Relaxed structures from a DFT study of SF6 adsorbed on bare CoSi2(111), ending in a Si-Co-Si trilayer

They can include metastable forms and reference structures, such as a clean host or a free molecule. Learned potentials proposed many of the starting structures, and made any amorphous part.

A slab (Co27F6SSi54), relaxed in r2SCAN+rVV10 with the first 27 atoms held:
88
Lattice="11.2586 0 0 -5.6293 9.7502 0 0 0 29" pbc="T T F"
Si 0 0 5
Si 3.753 0 5
Si 7.506 0 5
Si -1.876 3.25 5
Si 1.876 3.25 5
Si 5.629 3.25 5
Si -3.753 6.5 5
Si 0 6.5 5
Si 3.753 6.5 5
Co 0 2.167 5.766
Co 3.753 2.167 5.766
Co 7.506 2.167 5.766
Co -1.876 5.417 5.766
Co 1.876 5.417 5.766
Co 5.629 5.417 5.766
Co -3.753 8.667 5.766
Co 0 8.667 5.766
Co 3.753 8.667 5.766
Si 1.876 1.083 6.532
Si 5.629 1.083 6.532
Si 9.382 1.083 6.532
Si 0 4.333 6.532
Si 3.753 4.333 6.532
Si 7.506 4.333 6.532
Si -1.876 7.583 6.532
Si 1.876 7.583 6.532
Si 5.629 7.583 6.532
Si 0.006 2.164 8.041
Si 3.757 2.163 8.042
Si 7.512 2.163 8.043
Si -1.869 5.415 8.041
Si 1.88 5.415 8.041
Si 5.635 5.415 8.042
Si -3.747 8.663 8.041
Si 0.006 8.661 8.041
Si 3.758 8.663 8.041
Co 1.881 1.079 8.845
Co 5.635 1.077 8.843
Co 9.388 1.08 8.845
Co 0.005 4.331 8.845
Co 3.756 4.332 8.842
Co 7.513 4.332 8.843
Co -1.87 7.58 8.845
Co 1.881 7.58 8.845
Co 5.635 7.581 8.845
Si -1.87 3.247 9.636
Si 1.88 3.246 9.636
Si 5.634 3.247 9.62
Si -3.748 6.498 9.636
Si 0.005 6.497 9.639
Si 3.757 6.498 9.636
Si -5.624 9.747 9.638
Si -1.872 9.746 9.636
Si 1.882 9.746 9.636
Si 1.886 1.076 11.139
Si 5.64 1.073 11.138
Si 9.394 1.076 11.139
Si 0.011 4.328 11.14
Si 3.76 4.329 11.138
Si 7.519 4.329 11.138
Si -1.865 7.576 11.14
Si 1.886 7.576 11.14
Si 5.64 7.578 11.139
Co -1.866 3.245 11.932
Co 1.885 3.245 11.932
Co 5.638 3.244 11.909
Co -3.743 6.494 11.933
Co 0.009 6.494 11.936
Co 3.761 6.495 11.932
Co -5.62 9.744 11.935
Co -1.867 9.743 11.932
Co 1.885 9.743 11.932
Si 0.006 2.162 12.591
Si 3.759 2.163 12.576
Si 7.512 2.163 12.575
Si -1.871 5.412 12.594
Si 1.883 5.412 12.593
Si 5.635 5.412 12.577
Si -3.747 8.663 12.591
Si 0.006 8.663 12.594
Si 3.759 8.663 12.591
F 5.684 1.894 15.678
F 4.523 3.795 15.697
F 6.75 3.85 15.695
S 5.654 3.171 16.6
F 4.558 2.494 17.502
F 6.783 2.548 17.5
F 5.624 4.448 17.519

A slab (Co27F6SSi54), relaxed in r2SCAN+rVV10 with the first 27 atoms held:
88
Lattice="11.2586 0 0 -5.6293 9.7502 0 0 0 29" pbc="T T F"
Si 0 0 5
Si 3.753 0 5
Si 7.506 0 5
Si -1.876 3.25 5
Si 1.876 3.25 5
Si 5.629 3.25 5
Si -3.753 6.5 5
Si 0 6.5 5
Si 3.753 6.5 5
Co 0 2.167 5.766
Co 3.753 2.167 5.766
Co 7.506 2.167 5.766
Co -1.876 5.417 5.766
Co 1.876 5.417 5.766
Co 5.629 5.417 5.766
Co -3.753 8.667 5.766
Co 0 8.667 5.766
Co 3.753 8.667 5.766
Si 1.876 1.083 6.532
Si 5.629 1.083 6.532
Si 9.382 1.083 6.532
Si 0 4.333 6.532
Si 3.753 4.333 6.532
Si 7.506 4.333 6.532
Si -1.876 7.583 6.532
Si 1.876 7.583 6.532
Si 5.629 7.583 6.532
Si 0.006 2.162 8.041
Si 3.759 2.161 8.041
Si 7.511 2.163 8.041
Si -1.87 5.413 8.041
Si 1.882 5.412 8.042
Si 5.637 5.413 8.042
Si -3.745 8.663 8.041
Si 0.004 8.664 8.041
Si 3.759 8.664 8.042
Co 1.883 1.079 8.844
Co 5.635 1.08 8.845
Co 9.388 1.08 8.844
Co 0.005 4.329 8.844
Co 3.76 4.327 8.842
Co 7.512 4.33 8.845
Co -1.871 7.58 8.845
Co 1.881 7.58 8.842
Co 5.637 7.58 8.843
Si -1.871 3.247 9.638
Si 1.882 3.245 9.634
Si 5.636 3.246 9.637
Si -3.747 6.496 9.638
Si 0.005 6.496 9.635
Si 3.759 6.497 9.623
Si -5.624 9.747 9.635
Si -1.871 9.746 9.638
Si 1.882 9.747 9.635
Si 1.888 1.075 11.139
Si 5.64 1.076 11.14
Si 9.393 1.078 11.139
Si 0.009 4.325 11.139
Si 3.765 4.323 11.138
Si 7.517 4.326 11.14
Si -1.865 7.577 11.14
Si 1.886 7.578 11.137
Si 5.644 7.577 11.138
Co -1.867 3.244 11.934
Co 1.886 3.243 11.929
Co 5.639 3.244 11.934
Co -3.743 6.494 11.934
Co 0.01 6.494 11.93
Co 3.763 6.494 11.913
Co -5.618 9.744 11.931
Co -1.866 9.744 11.934
Co 1.886 9.744 11.93
Si 0.007 2.162 12.59
Si 3.759 2.163 12.592
Si 7.513 2.161 12.591
Si -1.868 5.412 12.591
Si 1.884 5.411 12.573
Si 5.633 5.414 12.586
Si -3.746 8.662 12.592
Si 0.008 8.662 12.592
Si 3.761 8.662 12.576
F 2.326 7.427 15.51
F 3.1 5.36 15.819
F 4.503 7.089 15.851
S 3.183 6.712 16.624
F 1.862 6.335 17.392
F 3.266 8.063 17.425
F 4.036 5.997 17.736

A slab (Co27F6SSi54), relaxed in r2SCAN+rVV10 with the first 27 atoms held:
88
Lattice="11.2586 0 0 -5.6293 9.7502 0 0 0 29" pbc="T T F"
Si 0 0 5
Si 3.753 0 5
Si 7.506 0 5
Si -1.876 3.25 5
Si 1.876 3.25 5
Si 5.629 3.25 5
Si -3.753 6.5 5
Si 0 6.5 5
Si 3.753 6.5 5
Co 0 2.167 5.766
Co 3.753 2.167 5.766
Co 7.506 2.167 5.766
Co -1.876 5.417 5.766
Co 1.876 5.417 5.766
Co 5.629 5.417 5.766
Co -3.753 8.667 5.766
Co 0 8.667 5.766
Co 3.753 8.667 5.766
Si 1.876 1.083 6.532
Si 5.629 1.083 6.532
Si 9.382 1.083 6.532
Si 0 4.333 6.532
Si 3.753 4.333 6.532
Si 7.506 4.333 6.532
Si -1.876 7.583 6.532
Si 1.876 7.583 6.532
Si 5.629 7.583 6.532
Si 0.006 2.163 8.043
Si 3.758 2.163 8.041
Si 7.51 2.162 8.043
Si -1.871 5.415 8.042
Si 1.884 5.415 8.041
Si 5.632 5.415 8.041
Si -3.748 8.663 8.041
Si 0.005 8.663 8.041
Si 3.758 8.66 8.041
Co 1.882 1.079 8.845
Co 5.633 1.079 8.844
Co 9.387 1.077 8.842
Co 0.007 4.331 8.843
Co 3.758 4.33 8.844
Co 7.508 4.331 8.842
Co -1.871 7.58 8.845
Co 1.882 7.58 8.845
Co 5.634 7.58 8.845
Si -1.872 3.247 9.62
Si 1.882 3.246 9.636
Si 5.633 3.246 9.635
Si -3.748 6.498 9.636
Si 0.005 6.498 9.637
Si 3.757 6.497 9.639
Si -5.624 9.746 9.636
Si -1.872 9.747 9.638
Si 1.88 9.746 9.636
Si 1.888 1.076 11.139
Si 5.638 1.075 11.139
Si 9.393 1.073 11.138
Si 0.013 4.329 11.138
Si 3.763 4.328 11.14
Si 7.513 4.329 11.138
Si -1.866 7.577 11.14
Si 1.887 7.576 11.14
Si 5.639 7.576 11.14
Co -1.868 3.244 11.909
Co 1.886 3.244 11.932
Co 5.637 3.244 11.931
Co -3.745 6.494 11.933
Co 0.01 6.494 11.933
Co 3.762 6.494 11.936
Co -5.62 9.743 11.932
Co -1.868 9.744 11.935
Co 1.885 9.743 11.931
Si 0.006 2.162 12.575
Si 3.759 2.162 12.591
Si 7.511 2.162 12.574
Si -1.871 5.411 12.579
Si 1.882 5.412 12.593
Si 5.635 5.412 12.593
Si -3.747 8.663 12.591
Si 0.005 8.663 12.591
Si 3.759 8.663 12.593
F 9.333 1.824 15.646
F -0.815 3.755 15.71
F 8.216 3.751 15.708
S 9.33 3.081 16.598
F -0.815 2.411 17.484
F 8.218 2.407 17.482
F -1.931 4.336 17.546

A slab (Co27F6SSi54), relaxed in r2SCAN+rVV10 with the first 27 atoms held:
88
Lattice="11.2586 0 0 -5.6293 9.7502 0 0 0 29" pbc="T T F"
Si 0 0 5
Si 3.753 0 5
Si 7.506 0 5
Si -1.876 3.25 5
Si 1.876 3.25 5
Si 5.629 3.25 5
Si -3.753 6.5 5
Si 0 6.5 5
Si 3.753 6.5 5
Co 0 2.167 5.766
Co 3.753 2.167 5.766
Co 7.506 2.167 5.766
Co -1.876 5.417 5.766
Co 1.876 5.417 5.766
Co 5.629 5.417 5.766
Co -3.753 8.667 5.766
Co 0 8.667 5.766
Co 3.753 8.667 5.766
Si 1.876 1.083 6.532
Si 5.629 1.083 6.532
Si 9.382 1.083 6.532
Si 0 4.333 6.532
Si 3.753 4.333 6.532
Si 7.506 4.333 6.532
Si -1.876 7.583 6.532
Si 1.876 7.583 6.532
Si 5.629 7.583 6.532
Si 0.006 2.163 8.041
Si 3.757 2.164 8.042
Si 7.513 2.164 8.042
Si -1.87 5.412 8.041
Si 1.882 5.412 8.041
Si 5.635 5.413 8.041
Si -3.748 8.663 8.041
Si 0.006 8.662 8.043
Si 3.76 8.663 8.041
Co 1.881 1.08 8.844
Co 5.635 1.081 8.843
Co 9.389 1.08 8.844
Co 0.006 4.329 8.844
Co 3.758 4.33 8.845
Co 7.512 4.33 8.845
Co -1.871 7.579 8.844
Co 1.883 7.578 8.843
Co 5.635 7.58 8.845
Si -1.871 3.247 9.637
Si 1.882 3.247 9.637
Si 5.635 3.248 9.635
Si -3.748 6.496 9.638
Si 0.005 6.496 9.634
Si 3.759 6.496 9.637
Si -5.624 9.746 9.637
Si -1.872 9.746 9.632
Si 1.882 9.747 9.629
Si 1.886 1.077 11.139
Si 5.64 1.078 11.139
Si 9.395 1.077 11.139
Si 0.011 4.325 11.139
Si 3.764 4.327 11.14
Si 7.517 4.327 11.14
Si -1.867 7.575 11.138
Si 1.889 7.574 11.138
Si 5.641 7.576 11.141
Co -1.867 3.244 11.933
Co 1.886 3.244 11.933
Co 5.639 3.244 11.931
Co -3.744 6.494 11.934
Co 0.009 6.493 11.929
Co 3.763 6.494 11.934
Co -5.62 9.744 11.933
Co -1.868 9.744 11.926
Co 1.886 9.744 11.922
Si 0.007 2.162 12.591
Si 3.759 2.162 12.587
Si 7.513 2.162 12.584
Si -1.87 5.413 12.591
Si 1.882 5.413 12.591
Si 5.636 5.412 12.591
Si -3.745 8.663 12.59
Si 0.006 8.661 12.572
Si 3.759 8.663 12.587
F 5.657 1.15 15.506
F 1.657 9.414 15.83
F -0.472 8.797 16.042
S 6.059 0.172 16.677
F 6.96 1.298 17.306
F 4.832 0.68 17.519
F 0.829 8.947 17.843

A slab (Co27F6SSi54), relaxed in r2SCAN+rVV10 with the first 27 atoms held:
88
Lattice="11.2586 0 0 -5.6293 9.7502 0 0 0 29" pbc="T T F"
Si 0 0 5
Si 3.753 0 5
Si 7.506 0 5
Si -1.876 3.25 5
Si 1.876 3.25 5
Si 5.629 3.25 5
Si -3.753 6.5 5
Si 0 6.5 5
Si 3.753 6.5 5
Co 0 2.167 5.766
Co 3.753 2.167 5.766
Co 7.506 2.167 5.766
Co -1.876 5.417 5.766
Co 1.876 5.417 5.766
Co 5.629 5.417 5.766
Co -3.753 8.667 5.766
Co 0 8.667 5.766
Co 3.753 8.667 5.766
Si 1.876 1.083 6.532
Si 5.629 1.083 6.532
Si 9.382 1.083 6.532
Si 0 4.333 6.532
Si 3.753 4.333 6.532
Si 7.506 4.333 6.532
Si -1.876 7.583 6.532
Si 1.876 7.583 6.532
Si 5.629 7.583 6.532
Si 0.003 2.145 8.046
Si 3.775 2.154 8.04
Si 7.491 2.154 8.039
Si -1.891 5.425 8.044
Si 1.897 5.425 8.046
Si 5.631 5.418 8.035
Si -3.753 8.665 8.035
Si 0.004 8.687 8.039
Si 3.757 8.665 8.035
Co 1.893 1.069 8.847
Co 9.376 1.069 8.847
Co 3.774 4.327 8.848
Co 7.493 4.328 8.844
Co -1.878 7.598 8.844
Co 1.886 7.596 8.847
Co 5.633 7.582 8.808
Co 5.635 1.081 8.868
Co 0.003 4.332 8.876
Si 1.898 3.238 9.495
Si 9.368 3.238 9.49
Si 0.003 6.518 9.49
Si -3.753 6.501 9.562
Si 3.763 6.5 9.567
Si -5.624 9.742 9.568
Si 3.77 0.003 9.654
Si 7.502 0.003 9.655
Si 5.636 3.235 9.654
Si 9.38 1.039 11.149
Si 7.477 4.335 11.147
Si -1.891 7.61 11.147
Si 1.915 7.61 11.149
Si 5.639 7.58 11.083
Si 1.901 1.04 11.15
Si 5.64 1.078 11.156
Si 3.804 4.336 11.15
Si 0.013 4.327 11.25
Co 1.905 3.235 11.739
Co 9.375 3.235 11.732
Co 0.011 6.516 11.732
Co 3.783 6.508 11.837
Co 7.495 6.508 11.83
Co 5.639 9.723 11.839
Co 5.64 3.249 11.978
Co -1.869 9.743 11.978
Co 1.889 9.744 11.98
Si 0.009 2.135 12.474
Si 3.752 2.169 12.542
Si 7.525 2.17 12.541
Si -1.893 5.428 12.467
Si 1.911 5.428 12.472
Si 0.008 8.65 12.541
Si 5.639 5.44 12.556
Si -3.768 8.649 12.557
Si 3.784 8.65 12.561
F 0.004 2.217 14.145
F -1.83 5.392 14.139
F 1.842 5.394 14.143
S 0.006 4.341 15.248
F 0.005 5.664 16.045
F -1.138 3.684 16.053
F 1.148 3.684 16.054

A slab (Co27F6SSi54), relaxed in rev-vdW-DF2 with the first 27 atoms held:
88
Lattice="11.3464 0 0 -5.6732 9.8263 0 0 0 29.2262" pbc="T T F"
Si 0 0 5.039
Si 3.782 0 5.039
Si 7.564 0 5.039
Si -1.891 3.275 5.039
Si 1.891 3.275 5.039
Si 5.673 3.275 5.039
Si -3.782 6.551 5.039
Si 0 6.551 5.039
Si 3.782 6.551 5.039
Co 0 2.184 5.811
Co 3.782 2.184 5.811
Co 7.565 2.184 5.811
Co -1.891 5.459 5.811
Co 1.891 5.459 5.811
Co 5.673 5.459 5.811
Co -3.782 8.735 5.811
Co 0 8.735 5.811
Co 3.782 8.735 5.811
Si 1.891 1.091 6.583
Si 5.673 1.091 6.583
Si 9.455 1.091 6.583
Si 0 4.367 6.583
Si 3.782 4.367 6.583
Si 7.564 4.367 6.583
Si -1.891 7.642 6.583
Si 1.891 7.642 6.583
Si 5.673 7.642 6.583
Si 0.005 2.183 8.102
Si 3.786 2.182 8.103
Si 7.57 2.182 8.103
Si -1.884 5.459 8.102
Si 1.894 5.459 8.102
Si 5.678 5.459 8.103
Si -3.777 8.733 8.102
Si 0.005 8.731 8.102
Si 3.786 8.733 8.102
Co 1.895 1.09 8.917
Co 5.678 1.088 8.915
Co 9.461 1.09 8.917
Co 0.005 4.366 8.917
Co 3.784 4.367 8.915
Co 7.571 4.367 8.915
Co -1.886 7.641 8.917
Co 1.895 7.641 8.917
Co 5.678 7.642 8.917
Si -1.885 3.274 9.726
Si 1.895 3.274 9.726
Si 5.678 3.274 9.713
Si 0.005 6.55 9.729
Si -3.777 6.551 9.726
Si 3.786 6.551 9.726
Si -5.668 9.825 9.728
Si -1.887 9.825 9.727
Si 1.896 9.825 9.726
Si 1.9 1.088 11.233
Si 5.683 1.086 11.231
Si 9.466 1.088 11.233
Si 0.01 4.365 11.233
Si 3.789 4.366 11.23
Si 7.577 4.366 11.231
Si -1.88 7.64 11.233
Si 1.9 7.639 11.233
Si 5.683 7.641 11.232
Co -1.881 3.274 12.039
Co 1.899 3.274 12.039
Co 5.682 3.274 12.019
Co -3.772 6.55 12.038
Co 0.009 6.549 12.042
Co 3.79 6.55 12.038
Co -5.665 9.824 12.041
Co -1.882 9.824 12.04
Co 1.899 9.823 12.039
Si 0.006 2.183 12.73
Si 3.788 2.184 12.718
Si 7.57 2.184 12.716
Si -1.886 5.459 12.731
Si 1.897 5.458 12.731
Si 5.679 5.459 12.716
Si -3.777 8.735 12.73
Si 0.005 8.735 12.732
Si 3.788 8.735 12.73
F 5.723 1.971 15.859
F 4.575 3.911 15.877
F 6.83 3.934 15.868
S 5.713 3.265 16.79
F 4.597 2.597 17.708
F 6.85 2.62 17.698
F 5.703 4.559 17.717

A slab (Co27F6SSi54), relaxed in vdW-DF2 with the first 27 atoms held:
88
Lattice="11.6053 0 0 -5.8027 10.0505 0 0 0 29.8932" pbc="T T F"
Si 0 0 5.154
Si 3.869 0 5.154
Si 7.737 0 5.154
Si -1.934 3.35 5.154
Si 1.934 3.35 5.154
Si 5.802 3.35 5.154
Si -3.869 6.7 5.154
Si 0 6.7 5.154
Si 3.869 6.7 5.154
Co 0 2.234 5.944
Co 3.869 2.234 5.944
Co 7.737 2.234 5.944
Co -1.934 5.584 5.944
Co 1.934 5.584 5.944
Co 5.802 5.584 5.944
Co -3.869 8.934 5.944
Co 0 8.934 5.944
Co 3.869 8.934 5.944
Si 1.934 1.116 6.733
Si 5.802 1.116 6.733
Si 9.671 1.116 6.733
Si 0 4.466 6.733
Si 3.869 4.466 6.733
Si 7.737 4.466 6.733
Si -1.934 7.817 6.733
Si 1.934 7.817 6.733
Si 5.802 7.817 6.733
Si 0.006 2.231 8.281
Si 3.873 2.23 8.283
Si 7.743 2.23 8.283
Si -1.925 5.582 8.28
Si 1.937 5.582 8.28
Si 5.808 5.582 8.283
Si -3.862 8.93 8.281
Si 0.006 8.927 8.28
Si 3.873 8.93 8.281
Co 1.939 1.113 9.126
Co 5.808 1.109 9.123
Co 9.678 1.113 9.126
Co 0.006 4.465 9.126
Co 3.87 4.466 9.122
Co 7.746 4.466 9.123
Co -1.928 7.814 9.126
Co 1.939 7.813 9.126
Co 5.808 7.815 9.126
Si 5.808 3.347 9.943
Si -1.927 3.347 9.967
Si 1.938 3.347 9.967
Si -3.862 6.699 9.967
Si 0.006 6.697 9.973
Si 3.874 6.699 9.967
Si -5.797 10.047 9.971
Si -1.93 10.046 9.968
Si 1.941 10.046 9.967
Si 1.946 1.109 11.501
Si 5.815 1.105 11.5
Si 9.685 1.109 11.501
Si 0.013 4.462 11.501
Si 3.877 4.463 11.499
Si 7.754 4.463 11.5
Si -1.92 7.81 11.501
Si 1.945 7.809 11.501
Si 5.815 7.812 11.501
Co -1.921 3.345 12.323
Co 1.943 3.345 12.324
Co 5.814 3.344 12.289
Co -3.856 6.696 12.324
Co 0.011 6.694 12.331
Co 3.878 6.696 12.324
Co -5.792 10.045 12.329
Co -1.924 10.042 12.324
Co 1.946 10.042 12.323
Si 3.874 2.229 13.039
Si 7.745 2.229 13.036
Si 5.809 5.582 13.039
Si 0.006 2.229 13.057
Si -1.93 5.579 13.06
Si 1.942 5.58 13.06
Si -3.864 8.932 13.057
Si 0.006 8.933 13.06
Si 3.876 8.931 13.057
F 5.982 1.995 16.121
F 4.66 3.893 16.119
F 6.965 4.088 16.11
S 5.872 3.329 17.069
F 4.781 2.571 18.012
F 7.083 2.766 18.003
F 5.763 4.662 18.001

A slab (Co27F6SSi54), relaxed in rev-vdW-DF2 with the first 27 atoms held:
88
Lattice="11.3464 0 0 -5.6732 9.8263 0 0 0 29.2262" pbc="T T F"
Si 0 0 5.039
Si 3.782 0 5.039
Si 7.564 0 5.039
Si -1.891 3.275 5.039
Si 1.891 3.275 5.039
Si 5.673 3.275 5.039
Si -3.782 6.551 5.039
Si 0 6.551 5.039
Si 3.782 6.551 5.039
Co 0 2.184 5.811
Co 3.782 2.184 5.811
Co 7.565 2.184 5.811
Co -1.891 5.459 5.811
Co 1.891 5.459 5.811
Co 5.673 5.459 5.811
Co -3.782 8.735 5.811
Co 0 8.735 5.811
Co 3.782 8.735 5.811
Si 1.891 1.091 6.583
Si 5.673 1.091 6.583
Si 9.455 1.091 6.583
Si 0 4.367 6.583
Si 3.782 4.367 6.583
Si 7.564 4.367 6.583
Si -1.891 7.642 6.583
Si 1.891 7.642 6.583
Si 5.673 7.642 6.583
Si 3.779 2.147 8.079
Si -0.035 2.212 8.107
Si 7.538 2.198 8.096
Si -1.881 5.455 8.119
Si 1.869 5.471 8.107
Si 5.703 5.48 8.079
Si -3.749 8.715 8.095
Si 0.008 8.728 8.119
Si 3.74 8.75 8.107
Co 3.806 4.353 8.84
Co 1.859 1.063 8.862
Co 5.66 1.092 8.908
Co 9.429 1.107 8.882
Co 7.558 4.378 8.908
Co 5.682 7.684 8.862
Co -1.856 7.623 8.979
Co 0.024 4.395 9.134
Co 1.878 7.608 9.133
Si 1.956 3.231 9.483
Si 3.853 6.516 9.484
Si 3.757 0.008 9.64
Si 7.542 0.038 9.64
Si 9.411 3.276 9.64
Si 7.545 6.569 9.64
Si 11.306 0.023 9.674
Si 5.655 3.286 9.68
Si -0.051 6.58 9.803
Si 3.684 4.424 11.133
Si 1.739 1.151 11.16
Si 5.538 1.192 11.21
Si 9.338 1.16 11.184
Si 7.41 4.435 11.21
Si 5.546 7.745 11.16
Si -1.964 7.685 11.352
Si -0.208 4.599 11.499
Si 1.587 7.708 11.498
Co 1.683 3.396 11.696
Co 3.575 6.672 11.698
Co 3.616 0.095 11.905
Co 7.435 0.087 11.907
Co 9.316 3.346 11.907
Co 7.4 6.647 11.905
Co 11.215 0.076 12.023
Co 5.51 3.37 12.015
Si 3.567 2.296 12.545
Si 5.469 5.589 12.546
Si -0.13 2.247 12.575
Si 7.418 2.269 12.633
Si -3.917 8.813 12.636
Si 3.663 8.816 12.576
Si 1.906 5.451 12.683
Co -0.191 6.662 12.695
Si -2.255 5.462 12.819
Si -0.184 9.049 12.818
F 2.356 5.187 14.23
F -2.617 5.168 14.385
F -0.109 9.511 14.384
S -0.135 6.632 14.622
F -0.106 5.281 15.486
F 1.051 7.282 15.483
F -1.258 7.282 15.563

A slab (Co27F6SSi54), relaxed in vdW-DF2 with the first 27 atoms held:
88
Lattice="11.6053 0 0 -5.8027 10.0505 0 0 0 29.8932" pbc="T T F"
Si 0 0 5.154
Si 3.869 0 5.154
Si 7.737 0 5.154
Si -1.934 3.35 5.154
Si 1.934 3.35 5.154
Si 5.802 3.35 5.154
Si -3.869 6.7 5.154
Si 0 6.7 5.154
Si 3.869 6.7 5.154
Co 0 2.234 5.944
Co 3.869 2.234 5.944
Co 7.737 2.234 5.944
Co -1.934 5.584 5.944
Co 1.934 5.584 5.944
Co 5.802 5.584 5.944
Co -3.869 8.934 5.944
Co 0 8.934 5.944
Co 3.869 8.934 5.944
Si 1.934 1.116 6.733
Si 5.802 1.116 6.733
Si 9.671 1.116 6.733
Si 0 4.466 6.733
Si 3.869 4.466 6.733
Si 7.737 4.466 6.733
Si -1.934 7.817 6.733
Si 1.934 7.817 6.733
Si 5.802 7.817 6.733
Si 3.853 2.205 8.268
Si 7.737 2.233 8.275
Si -0.011 2.263 8.285
Si -1.934 5.575 8.299
Si 1.932 5.585 8.298
Si 5.82 5.61 8.268
Si -3.826 8.909 8.281
Si 0.008 8.937 8.299
Si 3.837 8.928 8.285
Co 1.906 1.087 9.073
Co 5.795 1.129 9.101
Co 9.681 1.111 9.078
Co 3.896 4.451 9.072
Co 7.722 4.466 9.102
Co 5.815 7.856 9.073
Co -1.889 7.79 9.206
Co 0.013 4.489 9.31
Co 1.921 7.794 9.311
Si 1.994 3.307 9.749
Si 3.936 6.67 9.749
Si 3.858 0.018 9.835
Si 7.731 0.05 9.815
Si 9.624 3.329 9.815
Si 7.716 6.699 9.836
Si 11.59 0.008 9.935
Si 5.797 3.352 9.92
Si -0.018 6.71 9.994
Si 1.853 1.134 11.44
Si 9.639 1.133 11.445
Si 3.856 4.472 11.44
Si 5.745 7.877 11.44
Si 5.745 1.183 11.468
Si 7.649 4.481 11.468
Si -1.915 7.804 11.677
Si -0.092 4.664 11.794
Si 1.715 7.794 11.795
Co 1.828 3.405 12.036
Co 3.766 6.762 12.035
Co 3.786 0.037 12.147
Co 7.692 0.019 12.12
Co 9.629 3.376 12.12
Co 7.661 6.751 12.147
Co 11.55 0.03 12.346
Co 5.734 3.388 12.311
Si -0.061 2.249 12.909
Si 3.753 2.28 12.89
Si 7.691 2.258 12.918
Si 5.702 5.658 12.889
Si 3.823 8.976 12.909
Si 2.034 5.524 13.01
Si -3.93 8.968 12.951
Si -2.21 5.523 13.073
Co -0.106 6.758 13.07
Si -0.087 9.199 13.073
F -2.612 5.212 14.642
F 2.475 5.27 14.577
F -0.018 9.7 14.643
S -0.087 6.746 15.033
F -0.076 5.367 15.95
F -1.265 7.426 15.979
F 1.112 7.425 15.951
